Relaxed surfaces of TiCd9Sn2Na6O18 (C2)

Miller indices refer to the conventional cell with roughly a = 5.7 Å, b = 9.8 Å, c = 16.0 Å, beta = 90.3°. A slab's termination, or an adsorbate's site, needn't be the most stable one. Unless it was free, the lattice is the bulk crystal's, which may come from another functional.

A (13-4) slab (45 Cd, 30 Na, 90 O, 10 Sn and 5 Ti atoms), relaxed in r2SCAN with the first 36 atoms held:
180
Lattice="9.8439 0 0 0.0704 19.6609 0 0 0 24.7125" pbc="T T F"
O 8.791 2.206 12.056
O 8.82 8.772 12.059
O 2.151 15.285 12.066
Cd 3.899 7.057 12.242
O 5.383 11.823 12.223
O 8.631 15.477 12.228
O 5.642 18.438 12.243
Cd 0.458 0.564 12.296
Na 3.816 0.575 12.273
Na 7.074 0.612 12.312
O 2.414 2.48 12.305
Cd 0.566 3.839 12.308
Ti 3.808 3.8 12.253
Cd 7.127 3.837 12.306
O 2.461 5.304 12.341
O 5.304 5.309 12.332
Na 0.626 7.072 12.314
Na 7.132 7.075 12.304
O 2.431 8.821 12.253
O 5.336 8.832 12.277
Cd 0.612 10.342 12.258
Cd 7.164 10.347 12.265
Sn 3.874 10.352 12.284
O 2.353 11.8 12.301
Cd 0.571 13.639 12.266
Na 7.127 13.632 12.256
Na 3.869 13.656 12.289
O 5.637 15.463 12.326
Cd 0.554 16.944 12.285
Cd 3.822 16.947 12.289
Sn 7.136 16.951 12.282
O 8.637 18.416 12.345
O 5.294 2.434 12.363
O 8.835 12.02 12.494
O 2.151 18.615 12.502
O 8.806 5.441 12.657
O 8.791 5.627 7.517
O 5.388 8.394 7.541
Na 3.846 10.336 7.474
Na 7.121 10.354 7.527
O 2.066 12.022 7.481
O 8.559 12.255 7.484
O 5.612 15.03 7.541
Na 7.101 16.977 7.531
O 8.97 18.608 7.539
Na 7.166 3.849 7.57
Na 0.573 3.86 7.581
O 2.446 5.544 7.593
O 5.314 5.519 7.603
Cd 7.152 7.04 7.557
Cd 0.62 7.054 7.575
O 2.41 8.427 7.57
Cd 0.539 10.481 7.631
Cd 0.508 13.621 7.62
Cd 3.777 13.572 7.611
Na 3.856 16.987 7.57
O 2.594 18.973 7.629
Cd 0.627 0.546 7.713
Cd 7.172 0.533 7.701
O 2.498 2.015 7.736
O 5.264 1.975 7.694
Cd 3.886 3.789 7.679
O 5.588 12.173 7.668
O 8.585 15.119 7.658
Cd 0.449 16.918 7.666
Sn 3.889 6.993 7.785
O 8.927 8.836 7.818
Sn 7.089 13.627 7.755
O 2.063 15.352 7.811
O 5.402 18.884 7.764
Ti 3.859 0.522 8.007
O 8.802 2.097 8
O 3.889 7.122 9.819
O 7.063 13.629 9.808
O 3.84 0.537 9.865
Cd 8.813 5.465 9.857
O 0.44 7.236 9.943
O 7.351 7.232 9.909
Cd 2.23 8.736 9.924
Cd 5.551 8.711 9.925
O 0.466 10.219 9.917
O 7.278 10.189 9.942
Na 2.194 11.99 9.933
Cd 5.479 11.952 9.942
O 3.677 13.847 9.871
Sn 2.196 15.308 9.949
Cd 5.445 15.293 9.947
O 0.716 16.797 9.929
O 7.312 0.836 9.999
Ti 8.732 2.181 9.951
Cd 2.149 2.284 10.007
Cd 5.54 2.263 10.018
O 0.336 3.672 9.974
O 7.392 3.663 9.988
Na 5.581 5.44 10.014
Na 2.172 5.457 10.007
Sn 8.81 8.738 9.953
Na 8.789 12.019 10.004
O 0.685 13.836 9.995
Cd 8.739 15.308 9.971
O 3.706 16.78 9.986
Cd 5.532 18.55 9.998
Na 2.185 18.602 10.041
Na 8.821 18.599 9.974
O 0.387 0.807 10.054
O 3.904 10.357 10.158
O 7.083 16.939 10.167
O 3.886 3.79 10.283
O 3.866 3.848 14.317
O 3.911 10.435 14.381
O 7.068 16.952 14.387
O 0.484 13.471 14.538
O 0.619 0.391 14.56
Na 2.148 2.241 14.637
Na 8.742 2.209 14.567
Cd 5.408 2.278 14.632
O 0.386 4 14.621
O 7.324 4.056 14.617
Cd 5.526 5.45 14.637
Ti 8.759 5.456 14.578
O 0.376 6.877 14.618
Na 2.159 8.74 14.586
Na 5.607 8.749 14.595
O 0.414 10.492 14.623
O 7.349 10.494 14.596
Cd 2.225 11.966 14.591
Cd 5.562 11.973 14.594
Sn 8.803 12.013 14.622
O 7.271 13.463 14.622
Na 2.201 15.275 14.574
Cd 5.548 15.292 14.6
Na 8.81 15.31 14.622
O 0.721 17.094 14.631
O 3.704 17.112 14.579
Sn 2.199 18.587 14.624
Cd 8.743 18.562 14.633
O 3.617 0.378 14.691
Cd 2.186 5.414 14.652
O 7.396 6.883 14.653
Cd 8.822 8.689 14.704
O 3.931 13.679 14.734
Cd 5.449 18.586 14.654
O 6.994 0.601 14.754
O 3.874 7.13 14.762
Ti 3.875 7.172 16.603
O 8.896 5.36 16.675
O 8.823 12.132 16.719
Sn 7.028 0.618 16.811
Sn 3.898 13.655 16.782
O 2.073 18.535 16.754
O 5.537 2.074 16.9
Cd 0.449 3.706 16.899
O 2.48 5.823 16.924
O 5.307 5.832 16.932
O 2.51 8.555 16.915
O 5.245 8.564 16.918
Cd 3.891 10.325 16.887
O 2.466 12.14 16.911
Cd 0.629 13.674 16.938
Cd 7.236 13.718 16.924
O 5.426 15.067 16.901
Cd 0.558 16.888 16.919
O 8.576 18.793 16.917
Cd 0.443 0.588 16.958
Cd 3.716 0.677 16.959
Na 7.087 3.891 17.001
Cd 0.622 7.095 16.955
Cd 7.127 7.117 16.979
O 8.787 8.537 17.029
Na 0.598 10.288 17.037
Na 7.178 10.315 17.047
O 5.32 12.178 16.992
O 8.938 15.33 17.049
Na 3.871 16.94 17.026
O 5.609 18.881 17.035
O 8.508 1.982 17.078
O 2.008 2.19 17.076
Na 3.812 3.927 17.143
O 2.426 15.019 17.063
Na 7.138 16.937 17.112

A (102) slab (45 Cd, 30 Na, 90 O, 10 Sn and 5 Ti atoms), relaxed in r2SCAN:
180
Lattice="9.8524 0 0 0 19.7146 0 0 0 24.6744" pbc="T T F"
Na 2.2 6.525 7.549
Na 8.67 19.712 7.541
Na 2.102 0.033 7.587
O 6.897 1.729 7.568
O 4.006 8.177 7.605
O 7.324 8.467 7.593
O 0.363 11.31 7.64
Na 2.233 13.181 7.564
Na 5.487 13.217 7.569
O 0.368 14.871 7.639
O 7.353 14.875 7.634
O 3.852 14.998 7.557
Cd 2.2 16.405 7.603
Cd 5.511 16.439 7.613
O 0.427 17.749 7.607
O 7.315 17.755 7.619
Cd 5.282 0.264 7.714
O 3.485 1.93 7.7
Cd 8.678 3.239 7.721
O 0.708 4.605 7.745
Na 8.795 6.543 7.673
Cd 2.293 9.768 7.71
Cd 5.528 9.843 7.699
O 7.365 11.337 7.717
Cd 8.795 13.133 7.727
O 0.657 1.879 7.788
Cd 5.363 3.347 7.761
O 3.505 4.643 7.784
Cd 5.56 6.699 7.779
O 0.478 8.424 7.769
Sn 8.787 16.335 7.84
Sn 8.802 9.825 7.873
O 3.868 11.378 7.899
O 3.945 18.221 7.868
Ti 2.143 3.251 8.041
O 6.969 5 7.986
O 2.139 3.247 9.905
O 8.83 9.836 9.915
Cd 3.866 14.819 9.891
O 8.777 16.466 9.884
Cd 7.108 18.104 9.95
Cd 0.544 1.538 9.983
Na 7.065 1.672 9.992
O 8.468 3.573 9.972
Cd 0.498 4.972 10.029
Cd 3.834 5.028 10.016
O 5.651 6.425 10.04
O 8.495 6.358 10.046
Na 3.865 8.204 10.026
O 2.315 10.058 10.002
Cd 0.606 11.548 10.049
Sn 3.85 11.502 9.994
Cd 7.122 11.552 10.037
O 2.395 13.026 10.005
O 5.304 13.031 9.975
Na 0.641 14.783 10.027
Na 7.07 14.793 10.022
O 2.396 16.591 9.955
O 5.323 16.606 9.982
Cd 0.58 18.055 9.974
Sn 3.844 18.107 9.99
O 2.303 19.547 10.016
O 5.34 19.59 9.986
Na 3.841 1.679 10.119
O 5.6 3.549 10.1
Ti 7.157 4.961 10.055
Na 7.104 8.236 10.107
Cd 0.641 8.254 10.086
O 5.38 10.047 10.094
O 8.767 0.001 10.209
O 8.806 13.092 10.232
O 2.117 6.583 10.324
O 7.066 4.941 12.053
O 3.876 11.5 12.101
O 3.855 18.148 12.097
Sn 8.756 0.004 12.328
O 0.419 1.467 12.251
Na 2.169 3.306 12.307
Cd 5.506 3.273 12.308
Na 8.773 3.317 12.318
O 3.576 5.196 12.304
Ti 2.263 6.589 12.337
Cd 5.468 6.589 12.337
Cd 8.753 6.589 12.337
O 0.699 8.034 12.322
O 7.241 11.723 12.317
Cd 2.219 13.192 12.338
Cd 5.486 13.199 12.335
Sn 8.756 13.175 12.346
Na 2.214 16.447 12.337
Na 5.499 16.447 12.337
Cd 8.774 16.447 12.337
O 0.379 18.218 12.316
O 7.306 18.212 12.302
Cd 2.219 19.702 12.337
Cd 5.486 19.694 12.339
O 7.241 1.456 12.358
O 0.699 5.145 12.353
O 3.576 7.983 12.37
Na 2.169 9.872 12.367
Cd 5.506 9.906 12.366
Na 8.773 9.862 12.356
O 0.419 11.712 12.423
O 0.379 14.675 12.358
O 7.306 14.682 12.373
O 3.876 1.679 12.573
O 7.066 8.238 12.621
O 3.855 14.746 12.577
O 8.806 0.087 14.442
O 2.117 6.595 14.35
O 8.767 13.178 14.466
Cd 0.606 1.63 14.625
Cd 7.122 1.626 14.637
O 5.38 3.132 14.58
Cd 0.641 4.925 14.589
Na 7.104 4.943 14.567
Na 3.865 4.975 14.649
O 5.651 6.754 14.634
O 8.495 6.82 14.628
Cd 0.498 8.206 14.646
Ti 7.157 8.218 14.619
O 5.6 9.63 14.574
Na 3.841 11.5 14.555
Na 0.641 18.11 14.647
O 5.304 0.148 14.7
O 2.395 0.153 14.67
Sn 3.85 1.677 14.68
O 2.315 3.121 14.673
Cd 3.834 8.151 14.658
O 8.468 9.606 14.702
Na 7.065 11.507 14.683
Cd 0.544 11.641 14.691
O 2.303 13.347 14.658
O 5.34 13.304 14.688
Cd 0.58 14.838 14.7
Sn 3.844 14.787 14.685
Cd 7.108 14.789 14.724
O 2.396 16.302 14.719
O 5.323 16.287 14.693
Na 7.07 18.1 14.652
O 8.83 3.343 14.759
O 2.139 9.932 14.77
O 8.777 16.427 14.79
Cd 3.866 18.074 14.783
Ti 2.143 9.927 16.634
O 6.969 8.179 16.688
O 3.868 1.801 16.776
Sn 8.802 3.354 16.802
O 3.945 14.672 16.807
Sn 8.787 16.559 16.834
Cd 8.795 0.045 16.947
O 0.478 4.755 16.905
Cd 5.56 6.48 16.895
O 3.505 8.536 16.89
O 0.708 8.574 16.93
Cd 5.363 9.831 16.913
O 0.657 11.3 16.886
O 7.365 1.841 16.958
O 0.363 1.869 17.035
Cd 5.528 3.336 16.975
Cd 2.293 3.411 16.965
Na 8.795 6.636 17.001
Cd 8.678 9.94 16.954
O 3.485 11.249 16.975
Cd 5.282 12.915 16.96
O 0.368 18.023 17.036
O 7.353 18.019 17.04
O 7.324 4.712 17.082
O 4.006 5.002 17.07
Na 2.2 6.654 17.125
O 6.897 11.449 17.106
Na 2.102 13.146 17.087
Na 8.67 13.181 17.133
O 0.427 15.144 17.067
O 7.315 15.138 17.056
Cd 2.2 16.488 17.072
Cd 5.511 16.454 17.061
O 3.852 17.895 17.117
Na 2.233 19.713 17.11
Na 5.487 19.676 17.106
